Relaxed structures from a DFT study of one Cu atom on free-standing monolayer 1T-PtSe2 with two Se vacancies, one in each face and as close as they can be

They can include metastable forms and reference structures, such as a clean host or a free molecule. Learned potentials proposed many of the starting structures, and made any amorphous part.

A slab (CuPt16Se30, net moment 1 μB), relaxed in r2SCAN+rVV10:
47
Lattice="14.737 0 0 -7.3685 12.7626 0 0 0 17" pbc="T T F"
Se -4.652 12.288 6.879
Se 4.623 2.704 7.031
Se 2.748 5.797 7.027
Se -2.76 9.023 6.952
Se 0.929 9.055 6.986
Se 8.274 9.112 7.02
Se -0.907 12.249 7.004
Se 8.361 2.67 7.112
Se -0.923 5.795 7.087
Se 10.174 5.765 7.085
Se 6.477 5.875 7.082
Se 4.68 9.193 7.058
Se 2.831 12.279 7.126
Se 0.77 2.501 7.154
Se 12.122 2.475 7.302
Pt 14.091 0.793 8.014
Pt 2.736 1.58 8.239
Pt -2.812 11.184 8.238
Pt -6.504 11.349 8.19
Pt -4.605 7.991 8.305
Pt -0.919 7.981 8.318
Pt 2.787 7.998 8.295
Pt 0.929 11.176 8.345
Pt 6.429 1.601 8.356
Pt 0.907 4.747 8.42
Pt 4.604 4.786 8.382
Pt 8.305 4.793 8.434
Pt 6.484 8.065 8.383
Pt 10.136 1.57 8.538
Pt -2.716 4.761 8.495
Pt 4.668 11.255 8.47
Se -4.692 10.184 9.506
Se 4.53 0.514 9.601
Se 0.957 6.974 9.646
Se -0.969 10.113 9.619
Se 8.215 0.517 9.717
Se 2.751 3.638 9.68
Se 6.436 3.722 9.721
Se -2.779 6.973 9.659
Se 4.617 6.955 9.66
Se 8.311 6.963 9.697
Se 2.716 10.06 9.672
Se 6.545 10.264 9.658
Se 10.136 3.736 9.817
Cu 13.145 2.042 9.917
Se 11.657 0.334 10.121
Se -0.86 4.159 10.086

A slab (CuPt16Se30, net moment 1 μB), relaxed in r2SCAN+rVV10:
47
Lattice="14.737 0 0 -7.3685 12.7626 0 0 0 17" pbc="T T F"
Se 0.873 2.621 7.137
Se -0.928 5.842 7.143
Se -2.776 9.042 7.144
Se 0.936 9.051 7.144
Se -4.664 12.212 7.137
Se 11.945 2.644 7.168
Se 4.61 2.664 7.192
Se 8.278 2.659 7.213
Se 6.439 5.844 7.214
Se 10.116 5.843 7.195
Se 2.77 5.851 7.173
Se 8.261 9.027 7.169
Se 4.648 9.101 7.198
Se -0.919 12.24 7.172
Se 2.835 12.241 7.198
Pt 2.708 1.566 8.44
Pt -0.908 1.596 8.5
Pt 6.422 1.589 8.527
Pt 10.152 1.594 8.532
Pt 0.908 4.77 8.463
Pt 4.584 4.771 8.527
Pt 8.284 4.785 8.536
Pt 11.98 4.769 8.494
Pt -0.92 7.98 8.459
Pt 2.78 7.999 8.482
Pt 6.454 7.999 8.532
Pt 10.119 7.995 8.495
Pt -6.441 11.182 8.5
Pt -2.786 11.168 8.464
Pt 0.947 11.175 8.482
Pt 4.647 11.194 8.568
Cu 0.893 0.518 9.745
Se 4.529 0.513 9.81
Se 8.289 0.525 9.832
Se 12.054 0.542 9.828
Se 2.706 3.67 9.811
Se -0.901 3.761 9.831
Se -2.751 6.923 9.802
Se 0.912 6.92 9.796
Se 4.597 6.92 9.832
Se -4.564 10.106 9.831
Se -0.921 10.096 9.797
Se 2.731 10.088 9.829
Se 6.495 10.173 9.828
Se 6.432 3.716 9.863
Se 10.143 3.725 9.85
Se 8.295 6.925 9.851

A slab (CuPt16Se30, net moment 1 μB), relaxed in r2SCAN+rVV10:
47
Lattice="14.737 0 0 -7.3685 12.7626 0 0 0 17" pbc="T T F"
Se 0.851 2.562 6.969
Se 4.642 2.673 7.021
Se -0.941 5.823 7.043
Se 2.755 5.802 6.992
Se -2.79 9.044 6.982
Se 0.901 9.036 6.97
Se 4.651 9.066 6.977
Se 8.249 9.102 7.024
Se -0.943 12.241 7.017
Se 2.801 12.24 7.007
Se -4.701 12.272 6.979
Se 12.069 2.601 7.122
Se 8.307 2.658 7.069
Se 6.464 5.845 7.058
Se 10.168 5.8 7.075
Pt 13.846 1.13 8.059
Pt 2.714 1.583 8.283
Pt 0.903 4.794 8.344
Pt -0.942 7.982 8.318
Pt 2.762 7.98 8.288
Pt 10.108 8.006 8.329
Pt -2.827 11.186 8.29
Pt 0.919 11.165 8.311
Pt 8.2 11.299 8.277
Pt 6.43 1.587 8.37
Pt 10.178 1.576 8.38
Pt -2.721 4.741 8.437
Pt 4.597 4.767 8.361
Pt 8.302 4.78 8.394
Pt 6.459 8.016 8.361
Pt 4.594 11.155 8.365
Se 4.521 0.527 9.646
Se 12.097 0.477 9.604
Cu 0.602 2.289 9.634
Se 0.924 6.933 9.626
Se 4.595 6.925 9.644
Se -0.958 10.114 9.628
Se 2.75 10.081 9.6
Se -4.675 10.165 9.599
Se 6.462 10.193 9.638
Se 8.297 0.51 9.668
Se 2.705 3.674 9.722
Se 6.439 3.717 9.701
Se 10.146 3.689 9.729
Se -2.789 6.949 9.665
Se 8.293 6.937 9.692
Se -0.861 4.098 10.031

A slab (CuPt16Se30, net moment 1 μB), relaxed in r2SCAN+rVV10:
47
Lattice="14.737 0 0 -7.3685 12.7626 0 0 0 17" pbc="T T F"
Se 0.74 1.98 6.82
Se -4.644 12.16 7.002
Se 11.984 2.647 7.097
Se 4.618 2.672 7.091
Se 8.312 2.677 7.141
Se 2.702 5.802 7.115
Se 10.125 5.828 7.113
Se 6.441 5.857 7.131
Se -2.771 9.063 7.085
Se 0.904 9.083 7.096
Se 4.629 9.099 7.105
Se 8.244 9.095 7.112
Se -0.93 12.253 7.104
Se 2.809 12.254 7.13
Se -0.913 5.918 7.167
Pt 13.827 0.492 7.929
Pt 2.709 1.522 8.226
Cu -0.693 2.943 8.315
Pt 6.433 1.611 8.434
Pt 4.572 4.764 8.43
Pt 2.756 7.998 8.396
Pt 6.447 8.021 8.448
Pt 10.105 8.008 8.399
Pt -2.811 11.192 8.387
Pt 0.928 11.204 8.427
Pt 8.219 11.256 8.351
Pt 10.183 1.614 8.469
Pt 8.284 4.797 8.466
Pt -2.754 4.854 8.498
Pt -0.934 8.054 8.461
Pt 4.6 11.195 8.502
Pt 0.894 4.911 8.567
Se 12.123 0.537 9.672
Se 4.505 0.573 9.691
Se 2.685 3.599 9.667
Se 4.584 6.917 9.729
Se -4.676 10.162 9.674
Se 6.476 10.194 9.744
Se 8.309 0.559 9.761
Se 6.426 3.732 9.773
Se 10.146 3.745 9.795
Se 8.286 6.943 9.766
Se -2.805 6.999 9.76
Se 0.928 7.069 9.804
Se 2.721 10.085 9.753
Se -0.942 10.181 9.777
Se -0.933 4.221 10.18
